Relaxed crystal structures

KSr7Ir4Ta4O24 (R3), relaxed in r2SCAN:
{"group": "R3", "cell": {"a": 11.285, "c": 13.702}, "sites": [["K", "3a", 0, 0, 0.0007], ["Sr", "3a", 0, 0, 0.4997], ["Sr", "9b", 0.333, 0.1665, 0.1662], ["Sr", "9b", 0.6669, 0.8347, 0.334], ["Ir", "3a", 0, 0, 0.2505], ["Ir", "9b", 0.1664, 0.333, 0.5834], ["Ta", "3a", 0, 0, 0.7516], ["Ta", "9b", 0.3353, 0.168, 0.4163], ["O", "9b", 0.1683, 0.1021, 0.3348], ["O", "9b", 0.8272, 0.8955, 0.1694], ["O", "9b", 0.8363, 0.9366, 0.667], ["O", "9b", 0.5006, 0.7318, 0.4959], ["O", "9b", 0.3363, 0.9384, 0.6675], ["O", "9b", 0.9976, 0.7315, 0.4999], ["O", "9b", 0.3357, 0.4285, 0.6681], ["O", "9b", 0.9978, 0.2301, 0.4989]]}

Sr7LaIr4Ta4O24 (R3), relaxed in r2SCAN:
{"group": "R3", "cell": {"a": 11.394, "c": 13.577}, "sites": [["La", "3a", 0, 0, -0.0016], ["Sr", "3a", 0, 0, 0.4999], ["Sr", "9b", 0.3322, 0.1654, 0.1646], ["Sr", "9b", 0.668, 0.8343, 0.3355], ["Ir", "3a", 0, 0, 0.2493], ["Ir", "9b", 0.1671, 0.334, 0.5834], ["Ta", "3a", 0, 0, 0.7481], ["Ta", "9b", 0.3314, 0.1648, 0.4172], ["O", "9b", 0.1718, 0.1104, 0.3329], ["O", "9b", 0.8319, 0.8914, 0.1634], ["O", "9b", 0.8383, 0.9494, 0.6673], ["O", "9b", 0.4916, 0.7152, 0.5028], ["O", "9b", 0.3344, 0.946, 0.6711], ["O", "9b", 0.9982, 0.7192, 0.4949], ["O", "9b", 0.3424, 0.4557, 0.6628], ["O", "9b", 0.9913, 0.2173, 0.5035]]}

KSr15Ir8Ta8O48 (P1), relaxed in r2SCAN:
{"group": "P1", "cell": {"a": 11.304, "b": 11.22, "c": 11.252, "alpha": 60.11, "beta": 59.86, "gamma": 90.02}, "sites": [["K", "1a", 0.375, 0.379, 0.2492], ["Sr", "1a", 0.875, 0.3827, 0.246], ["Sr", "1a", 0.3726, 0.8786, 0.252], ["Sr", "1a", 0.8742, 0.8813, 0.2492], ["Sr", "1a", 0.128, 0.1211, 0.7468], ["Sr", "1a", 0.6257, 0.1189, 0.7508], ["Sr", "1a", 0.1259, 0.6184, 0.7507], ["Sr", "1a", 0.623, 0.6168, 0.7553], ["Sr", "1a", 0.1275, 0.1319, 0.2512], ["Sr", "1a", 0.6234, 0.1326, 0.2504], ["Sr", "1a", 0.1275, 0.6282, 0.251], ["Sr", "1a", 0.6239, 0.6283, 0.2505], ["Sr", "1a", 0.3732, 0.3709, 0.7505], ["Sr", "1a", 0.8762, 0.371, 0.7494], ["Sr", "1a", 0.3729, 0.8676, 0.7491], ["Sr", "1a", 0.8773, 0.8694, 0.7481], ["Ir", "1a", 0, 0.2498, 0.0001], ["Ir", "1a", 0.4995, 0.2497, -0.0002], ["Ir", "1a", 0.0007, 0.75, 0], ["Ir", "1a", 0.5002, 0.7505, -0.0005], ["Ir", "1a", -0.0004, 0.2494, 0.5009], ["Ir", "1a", 0.5008, 0.2505, 0.4996], ["Ir", "1a", -0.0008, 0.7492, 0.5007], ["Ir", "1a", 0.5001, 0.7505, 0.4992], ["Ta", "1a", 0.2498, -0.0004, 0], ["Ta", "1a", 0.7499, -0.0003, 0.0004], ["Ta", "1a", 0.2511, 0.4995, 0.0009], ["Ta", "1a", 0.7481, 0.4998, 0.0017], ["Ta", "1a", 0.25, 0.0015, 0.4988], ["Ta", "1a", 0.75, -0.0001, 0.4998], ["Ta", "1a", 0.2508, 0.4992, 0.4985], ["Ta", "1a", 0.7502, 0.5003, 0.4999], ["O", "1a", 0.3948, 0.1172, 0.254], ["O", "1a", 0.8986, 0.1219, 0.2542], ["O", "1a", 0.3961, 0.6282, 0.2541], ["O", "1a", 0.8977, 0.6223, 0.2542], ["O", "1a", 0.1028, 0.378, 0.7466], ["O", "1a", 0.6031, 0.3778, 0.7459], ["O", "1a", 0.1048, 0.8765, 0.7468], ["O", "1a", 0.6021, 0.8778, 0.7455], ["O", "1a", 0.102, 0.374, 0.2462], ["O", "1a", 0.6122, 0.3764, 0.2456], ["O", "1a", 0.1026, 0.8742, 0.2462], ["O", "1a", 0.6028, 0.8732, 0.2455], ["O", "1a", 0.3964, 0.125, 0.754], ["O", "1a", 0.8968, 0.1261, 0.7545], ["O", "1a", 0.3968, 0.6272, 0.7525], ["O", "1a", 0.8975, 0.6243, 0.754], ["O", "1a", 0.3511, 0.1196, 0.0249], ["O", "1a", 0.8497, 0.1187, 0.0276], ["O", "1a", 0.3517, 0.6257, 0.0185], ["O", "1a", 0.853, 0.6215, 0.0232], ["O", "1a", 0.148, 0.3814, 0.9737], ["O", "1a", 0.6494, 0.3799, 0.9744], ["O", "1a", 0.1497, 0.8797, 0.9747], ["O", "1a", 0.6501, 0.8808, 0.9731], ["O", "1a", 0.1392, 0.1351, 0.4854], ["O", "1a", 0.649, 0.145, 0.4751], ["O", "1a", 0.1473, 0.6441, 0.4771], ["O", "1a", 0.6483, 0.6446, 0.4752], ["O", "1a", 0.3533, 0.3569, 0.5274], ["O", "1a", 0.8525, 0.3562, 0.5237], ["O", "1a", 0.3517, 0.8553, 0.5241], ["O", "1a", 0.8502, 0.8542, 0.5253], ["O", "1a", 0.3698, 0.3741, 0.0148], ["O", "1a", 0.8708, 0.3741, 0.0222], ["O", "1a", 0.3699, 0.8739, 0.0241], ["O", "1a", 0.8709, 0.8745, 0.0232], ["O", "1a", 0.1299, 0.1257, 0.976], ["O", "1a", 0.6301, 0.126, 0.977], ["O", "1a", 0.129, 0.625, 0.9767], ["O", "1a", 0.6355, 0.6315, 0.9715], ["O", "1a", 0.1256, 0.3969, 0.4816], ["O", "1a", 0.6315, 0.3978, 0.4751], ["O", "1a", 0.1305, 0.8961, 0.4759], ["O", "1a", 0.632, 0.9002, 0.4718], ["O", "1a", 0.3698, 0.1014, 0.5248], ["O", "1a", 0.8685, 0.101, 0.5263], ["O", "1a", 0.3676, 0.6017, 0.5271], ["O", "1a", 0.8678, 0.6014, 0.5264]]}

Ca2IrTaO6 (P21/c), relaxed in r2SCAN:
{"group": "P2_1/n", "cell": {"a": 5.429, "b": 5.607, "c": 7.759, "beta": 89.08}, "sites": [["Ca", "4e", 0.9852, 0.0542, 0.2472], ["Ir", "2c", 0, 0.5, 0], ["Ta", "2b", 0.5, 0, 0], ["O", "4e", 0.096, 0.4694, 0.254], ["O", "4e", 0.696, 0.2891, 0.0512], ["O", "4e", 0.7949, 0.8022, 0.0448]]}

KSr3Ir2Ta2O12 (Pn-3), relaxed in r2SCAN:
{"group": "Pn-3", "origin": 2, "cell": {"a": 7.949}, "sites": [["K", "2a", 0.25, 0.25, 0.25], ["Sr", "6d", 0.25, 0.75, 0.75], ["Ir", "4b", 0, 0, 0], ["Ta", "4c", 0.5, 0.5, 0.5], ["O", "24h", 0.0079, 0.2475, 0.5158]]}

KSr7Ir4Ta4O24 (P-1), relaxed in r2SCAN:
{"group": "P-1", "cell": {"a": 11.29, "b": 11.227, "c": 11.248, "alpha": 60.08, "beta": 59.9, "gamma": 90.04}, "sites": [["K", "2i", 0.1247, 0.8777, 0.2496], ["Sr", "2i", 0.6275, 0.8824, 0.2421], ["Sr", "2i", 0.1205, 0.3748, 0.2562], ["Sr", "2i", 0.6241, 0.379, 0.2495], ["Sr", "2i", 0.8787, 0.6323, 0.2507], ["Sr", "2i", 0.3705, 0.6311, 0.2511], ["Sr", "2i", 0.8782, 0.1251, 0.2497], ["Sr", "2i", 0.3716, 0.1251, 0.2505], ["Ta", "1a", 0, 0, 0], ["Ta", "1b", 0, 0, 0.5], ["Ta", "1c", 0, 0.5, 0], ["Ta", "1d", 0.5, 0, 0], ["Ta", "1e", 0.5, 0.5, 0], ["Ta", "1f", 0.5, 0, 0.5], ["Ta", "1g", 0, 0.5, 0.5], ["Ta", "1h", 0.5, 0.5, 0.5], ["Ir", "2i", 0.2502, 0.2505, -0.0006], ["Ir", "2i", 0.7511, 0.2503, 0.0001], ["Ir", "2i", 0.2504, 0.2508, 0.4985], ["Ir", "2i", 0.7487, 0.2488, 0.501], ["O", "2i", 0.1437, 0.1301, 0.2529], ["O", "2i", 0.6444, 0.1258, 0.2537], ["O", "2i", 0.1402, 0.6212, 0.253], ["O", "2i", 0.6466, 0.6247, 0.2541], ["O", "2i", 0.3561, 0.3709, 0.2456], ["O", "2i", 0.8556, 0.3733, 0.2467], ["O", "2i", 0.364, 0.8756, 0.2461], ["O", "2i", 0.855, 0.8709, 0.2479], ["O", "2i", 0.1057, 0.1237, 0.0176], ["O", "2i", 0.6049, 0.1205, 0.0226], ["O", "2i", 0.1036, 0.6188, 0.0235], ["O", "2i", 0.6018, 0.6172, 0.0272], ["O", "2i", 0.3922, 0.139, 0.4817], ["O", "2i", 0.8914, 0.1387, 0.4783], ["O", "2i", 0.3953, 0.6416, 0.4789], ["O", "2i", 0.8846, 0.6311, 0.4905], ["O", "2i", 0.1208, 0.3745, 0.0195], ["O", "2i", 0.6224, 0.3756, 0.0166], ["O", "2i", 0.1222, 0.8758, 0.0092], ["O", "2i", 0.6164, 0.8693, 0.022], ["O", "2i", 0.3836, 0.3977, 0.4725], ["O", "2i", 0.8808, 0.3942, 0.4772], ["O", "2i", 0.3837, 0.8953, 0.4753], ["O", "2i", 0.8776, 0.8941, 0.4817]]}

KSrIrTaO6 (F-43m), relaxed in r2SCAN:
{"group": "F-43m", "cell": {"a": 7.924}, "sites": [["Ir", "4a", 0, 0, 0], ["Ta", "4b", 0.5, 0.5, 0.5], ["K", "4c", 0.25, 0.25, 0.25], ["Sr", "4d", 0.75, 0.75, 0.75], ["O", "24f", 0.251, 0, 0]]}

KSr15Ir8Ta8O48 (R3), relaxed in r2SCAN:
{"group": "R3", "cell": {"a": 11.306, "c": 27.338}, "sites": [["K", "3a", 0, 0, 0.0004], ["Sr", "3a", 0, 0, 0.5004], ["Sr", "3a", 0, 0, 0.2496], ["Sr", "3a", 0, 0, 0.7496], ["Sr", "9b", 0.6697, 0.8345, 0.0823], ["Sr", "9b", 0.6639, 0.8322, 0.5836], ["Sr", "9b", 0.3353, 0.1673, 0.1665], ["Sr", "9b", 0.3311, 0.1646, 0.6675], ["Ir", "3a", 0, 0, 0.1252], ["Ir", "3a", 0, 0, 0.625], ["Ir", "9b", 0.8329, 0.667, 0.2916], ["Ir", "9b", 0.834, 0.6666, 0.7917], ["Ta", "3a", 0, 0, 0.3751], ["Ta", "3a", 0, 0, 0.8756], ["Ta", "9b", 0.6665, 0.8334, 0.2083], ["Ta", "9b", 0.6649, 0.832, 0.7081], ["O", "9b", 0.8302, 0.8933, 0.1671], ["O", "9b", 0.8314, 0.8954, 0.6673], ["O", "9b", 0.1736, 0.107, 0.0848], ["O", "9b", 0.1696, 0.107, 0.5828], ["O", "9b", 0.1634, 0.0596, 0.3338], ["O", "9b", 0.1635, 0.0612, 0.8333], ["O", "9b", 0.4995, 0.2695, 0.2478], ["O", "9b", 0.5034, 0.2746, 0.7497], ["O", "9b", 0.6639, 0.0595, 0.3338], ["O", "9b", 0.6628, 0.0597, 0.8335], ["O", "9b", 0.0035, 0.273, 0.2496], ["O", "9b", 0.0024, 0.2715, 0.75], ["O", "9b", 0.6633, 0.5689, 0.3338], ["O", "9b", 0.6642, 0.5603, 0.8339], ["O", "9b", 0.003, 0.7724, 0.2496], ["O", "9b", 0.0026, 0.7733, 0.7494]]}
